Relaxed structures from a DFT study of B on C's site next to interstitial C in SiC (P63mc); 4H polytype, on the quasi-cubic site of C

They can include metastable forms, forms that only their symmetry keeps from distorting, and reference structures, such as a clean host or a free molecule. Many lattices were held, and may come from another functional. Learned potentials proposed many of the starting structures, and made any amorphous part.

A supercell with the defect (1 B, 80 C and 80 Si atoms, net moment 1 μB), relaxed in HSE06:
161
Lattice="-6.1558 10.6622 0 7.6948 -2.6655 -10.0772 -12.3116 -5.3311 0" pbc="T T T"
Si -1.54 -2.655 -10.069
Si 1.538 -2.662 -10.073
Si -9.232 -0.002 -10.074
Si -6.159 -0.005 -10.065
Si -3.077 0.001 -10.063
Si 0 0.004 -10.072
Si 1.547 2.666 -10.075
Si 0.004 5.334 -10.075
Si -0.018 -5.297 -10.027
Si -7.73 2.669 -10.026
Si -1.502 2.67 -10.024
Si -3.057 5.364 -10.03
C -6.155 -5.333 -8.195
C -3.063 -5.322 -8.21
C -7.699 -2.664 -8.197
C -4.61 -2.659 -8.196
C -1.537 -2.657 -8.178
C 1.539 -2.659 -8.18
C 4.613 -2.677 -8.206
C -9.235 -0.005 -8.184
C -6.157 -0.001 -8.181
C -3.076 0.004 -8.178
C 0.001 0.003 -8.179
C 3.064 0.008 -8.211
C -10.773 2.649 -8.208
C -7.711 2.661 -8.152
C -4.618 2.667 -8.215
C -1.522 2.661 -8.15
C 1.541 2.665 -8.183
C -3.076 5.345 -8.155
C 0.001 5.33 -8.183
C -6.156 5.351 -8.152
Si -4.586 -6.238 -7.617
Si -3.076 -3.551 -7.561
Si -6.154 -3.535 -7.587
Si -7.695 -0.89 -7.555
Si -4.617 -0.885 -7.554
Si 1.538 -0.884 -7.554
Si 4.586 -0.904 -7.617
Si -6.152 1.781 -7.559
Si -3.085 1.785 -7.56
Si 3.079 1.776 -7.562
Si -4.619 4.438 -7.558
Si 1.539 4.44 -7.553
Si -0.003 7.109 -7.562
Si 0.001 -3.541 -7.537
Si -1.54 -0.883 -7.549
Si -9.24 1.766 -7.546
Si 0.008 1.774 -7.538
Si -7.697 4.447 -7.545
Si -1.537 4.445 -7.543
Si -3.083 7.113 -7.545
C -7.753 -6.257 -5.753
C -10.718 4.407 -5.752
C -9.232 -3.557 -5.663
C -3.078 -3.553 -5.663
C -6.154 -3.545 -5.695
C -10.773 -0.893 -5.657
C -7.693 -0.895 -5.661
C -4.618 -0.888 -5.659
C -1.54 -0.885 -5.654
C 1.54 -0.885 -5.653
C -12.315 1.776 -5.661
C -9.235 1.763 -5.659
C -6.16 1.776 -5.66
C -3.083 1.782 -5.662
C -4.625 4.437 -5.661
C -1.54 4.443 -5.652
C -3.089 7.1 -5.657
C 0.004 1.774 -5.647
C -7.701 4.448 -5.649
C -6.157 7.117 -5.647
Si -6.157 -5.383 -5.341
Si -9.225 -5.329 -5.043
Si -10.769 -2.668 -5.032
Si -7.696 -2.67 -5.038
Si -4.611 -2.665 -5.037
Si -1.54 -2.661 -5.033
Si -12.311 -0.003 -5.033
Si -9.23 -0.007 -5.036
Si -6.158 0.001 -5.036
Si -3.078 0.009 -5.039
Si 0.002 0 -5.032
Si -10.766 2.653 -5.045
Si -7.7 2.666 -5.037
Si -4.623 2.664 -5.037
Si -1.54 2.666 -5.038
Si -9.244 5.337 -5.042
Si -6.157 5.334 -5.037
Si -3.087 5.322 -5.039
Si -4.614 8.001 -5.029
Si -1.551 7.983 -5.046
B -12.313 4.872 -3.518
C -9.226 -0.002 -3.151
C -3.064 0.032 -3.15
C -10.72 2.584 -3.151
C -9.2 -5.328 -3.138
C -10.769 -2.669 -3.141
C -7.726 -2.599 -3.149
C -4.574 -2.586 -3.149
C -12.31 -0.013 -3.143
C -6.158 0.008 -3.144
C 0.005 -0.003 -3.144
C -13.912 2.571 -3.15
C -7.702 2.675 -3.146
C -4.627 2.661 -3.148
C -1.538 2.668 -3.149
C -9.263 5.343 -3.136
C -6.16 5.334 -3.149
C -3.101 5.297 -3.15
C -7.692 8.001 -3.143
C -4.612 7.999 -3.141
Si -10.771 -4.449 -2.516
Si -12.311 -1.784 -2.52
Si -6.155 -1.764 -2.506
Si -9.244 -1.742 -2.517
Si -3.05 -1.726 -2.519
Si -13.881 0.831 -2.516
Si -10.749 0.849 -2.514
Si -7.695 0.896 -2.516
Si -4.619 0.893 -2.52
Si -1.53 0.901 -2.52
Si -12.314 3.279 -2.491
Si -15.382 3.547 -2.499
Si -3.089 3.537 -2.521
Si -9.241 3.555 -2.501
Si -6.161 3.557 -2.521
C -12.308 5.841 -2.517
Si -7.69 6.221 -2.514
Si -4.618 6.217 -2.517
Si -6.15 8.882 -2.516
Si -7.826 -4.277 -2.372
Si -10.632 6.392 -2.371
C -10.783 -4.442 -0.621
C -12.31 -1.774 -0.626
C -9.235 -1.754 -0.622
C -6.153 -1.781 -0.604
C -13.854 0.881 -0.621
C -10.769 0.892 -0.619
C -7.694 0.895 -0.618
C -4.619 0.889 -0.625
C -1.537 0.894 -0.627
C -12.312 3.532 -0.624
C -15.387 3.562 -0.604
C -9.234 3.565 -0.605
C -6.16 3.56 -0.628
C -3.081 3.55 -0.627
C -7.679 6.222 -0.616
C -4.612 6.22 -0.623
C -9.22 8.902 -0.623
C -6.151 8.881 -0.625
C -13.937 6.27 -0.507
C -10.681 6.27 -0.507
Si -12.312 5.362 -0.078
Si -10.766 -2.658 -0.013
Si -12.308 0.001 -0.005
Si -3.075 0.005 -0.01
Si -0.007 -0.007 -0.012
Si -4.627 2.668 -0.015
Si -1.538 2.668 -0.01
Si -3.081 5.327 -0.005
